Relaxed crystal structures

Mg2HgS3 (Fdd2), relaxed in LDA:
{"group": "Fdd2", "cell": {"a": 7.992, "b": 23.983, "c": 11.349}, "sites": [["Mg", "8a", 0, 0, 0], ["Mg", "8a", 0, 0, 0.4981], ["Mg", "16b", 0.0019, 0.1658, 0.4975], ["Hg", "16b", -0.0009, 0.3312, 0.499], ["S", "16b", -0.0004, 0.2461, 0.369], ["S", "16b", 0.0095, 0.0816, 0.8751], ["S", "16b", 0.0072, 0.4172, 0.8765]]}

Mg2HgS3 (Cmc21), relaxed in r2SCAN:
{"group": "Cmc2_1", "cell": {"a": 12.197, "b": 7.046, "c": 6.622}, "sites": [["Hg", "4a", 0, 0.1727, 0], ["Mg", "8b", 0.1685, 0.3336, 0.4993], ["S", "4a", 0, 0.1768, 0.3888], ["S", "8b", 0.1732, 0.3413, 0.8694]]}

MgZn2S3 (Fdd2), relaxed in r2SCAN:
{"group": "Fdd2", "cell": {"a": 7.752, "b": 23.278, "c": 10.943}, "sites": [["Zn", "8a", 0, 0, -0.0004], ["Zn", "8a", 0, 0, 0.5], ["Zn", "16b", -0.0006, 0.1657, 0.5003], ["Mg", "16b", -0.0004, 0.3314, 0.4998], ["S", "16b", 0.0006, 0.2459, 0.3708], ["S", "16b", 0.0072, 0.0816, 0.8763], ["S", "16b", 0.0075, 0.4172, 0.8781]]}
